Relaxed crystal structures

ZrAs2 (Pnma), relaxed in PBE:
{"group": "Pnma", "cell": {"a": 6.846, "b": 3.719, "c": 9.119}, "sites": [["Zr", "4c", 0.2279, 0.25, 0.162], ["As", "4c", 0.0825, 0.25, 0.8527], ["As", "4c", 0.12, 0.25, 0.4577]]}

PrAsTe (Pnma), relaxed in PBE:
{"group": "Pnma", "cell": {"a": 7.797, "b": 4.168, "c": 10.339}, "sites": [["Pr", "4c", 0.2263, 0.25, 0.158], ["Te", "4c", 0.0916, 0.25, 0.8523], ["As", "4c", 0.0926, 0.25, 0.4618]]}

LaSbTe (Pnma), relaxed in PBE:
{"group": "Pnma", "cell": {"a": 8.096, "b": 4.386, "c": 10.765}, "sites": [["La", "4c", 0.215, 0.25, 0.1565], ["Te", "4c", 0.0902, 0.25, 0.8433], ["Sb", "4c", 0.1058, 0.25, 0.4571]]}

YPtAs (P63/mmc), relaxed in PBE:
{"group": "P6_3/mmc", "cell": {"a": 4.294, "c": 7.745}, "sites": [["Y", "2a", 0, 0, 0], ["Pt", "2c", "1/3", "2/3", 0.25], ["As", "2d", "1/3", "2/3", 0.75]]}

ScPtAs (Pnma), relaxed in PBE:
{"group": "Pnma", "cell": {"a": 6.726, "b": 4.006, "c": 7.726}, "sites": [["Sc", "4c", 0.0337, 0.25, 0.6859], ["Pt", "4c", 0.1461, 0.25, 0.0631], ["As", "4c", 0.2414, 0.25, 0.3778]]}

LaAuTe (Pnma), relaxed in PBE:
{"group": "Pnma", "cell": {"a": 8.205, "b": 4.578, "c": 9.405}, "sites": [["La", "4c", 0.2291, 0.25, 0.1464], ["Te", "4c", 0.0638, 0.25, 0.8276], ["Au", "4c", 0.1045, 0.25, 0.4631]]}

YAsTe (Pnma), relaxed in PBE:
{"group": "Pnma", "cell": {"a": 7.544, "b": 4.067, "c": 9.968}, "sites": [["Y", "4c", 0.2317, 0.25, 0.1588], ["Te", "4c", 0.0857, 0.25, 0.8522], ["As", "4c", 0.0977, 0.25, 0.4605]]}
